Relaxed point defects in SSe4Zn5 (I-4)

Each is one defect in a periodic cell, named by the atoms that it adds and removes. Nearby atoms may have rearranged, and its site needn't be the most stable one. Unless it was free, the lattice is the bulk crystal's, which may come from another functional.

One Zn vacancy (S6Se24Zn29, net moment 1 μB), relaxed in r2SCAN+rVV10:
59
Lattice="0 -8.8326 -5.5817 -8.8326 8.8326 0 0 17.6651 -5.5817" pbc="T T T"
Zn -1.669 9.749 -9.793
Zn -7.109 16.818 -9.831
Zn -5.258 11.538 -9.723
Se -0.817 11.57 -8.458
Se -0.889 2.63 -8.368
S -4.428 4.42 -8.363
Se -2.622 7.961 -8.377
Se -6.202 9.723 -8.374
S -4.4 13.244 -8.378
Se -7.941 15.032 -8.374
Se -6.205 18.558 -8.372
Zn -2.63 12.374 -7.091
Zn -2.712 3.558 -7.031
Zn -6.163 5.212 -6.983
Zn -4.417 8.829 -6.972
Zn -6.115 14.098 -7.045
Zn -0.796 15.936 -6.963
Zn -4.41 17.671 -6.984
Zn -8.045 19.398 -6.968
Zn -0.88 -1.777 -6.864
Zn -0.855 7.117 -6.919
Zn -7.982 10.536 -6.91
Se -5.303 -1.814 -5.595
S -0.009 -0.006 -5.576
Se -3.552 1.789 -5.573
Se -1.792 5.303 -5.578
Se -5.32 7.05 -5.572
S -0.001 8.834 -5.585
Se -3.513 10.624 -5.59
Se -7.046 12.362 -5.582
Se -1.788 14.139 -5.593
Se -5.303 15.88 -5.581
Se -3.512 19.452 -5.583
Se -7.047 21.181 -5.594
Se -1.67 -3.593 -5.502
Se -7.16 3.592 -5.494
Zn -3.497 -2.746 -4.184
Zn -1.722 0.851 -4.231
Zn -5.338 2.737 -4.16
Zn -0.002 4.417 -4.168
Zn -7.169 7.921 -4.195
Zn -1.712 9.676 -4.235
Zn -7.123 16.81 -4.24
Zn -8.83 22.081 -4.202
Zn -3.582 6.127 -4.12
Zn -5.266 11.532 -4.131
Zn -3.558 14.966 -4.129
Se -8.009 6.094 -2.866
Se -2.634 -0.905 -2.797
Se -0.892 2.629 -2.777
S -4.42 4.413 -2.782
Se -2.627 7.935 -2.778
Se -6.217 9.718 -2.784
Se -7.945 15.04 -2.777
Zn -6.191 5.276 -1.503
Zn -2.681 3.625 -1.409
Zn -4.427 8.825 -1.391
Zn -7.958 10.609 -1.283
S -8.826 8.832 -0.009
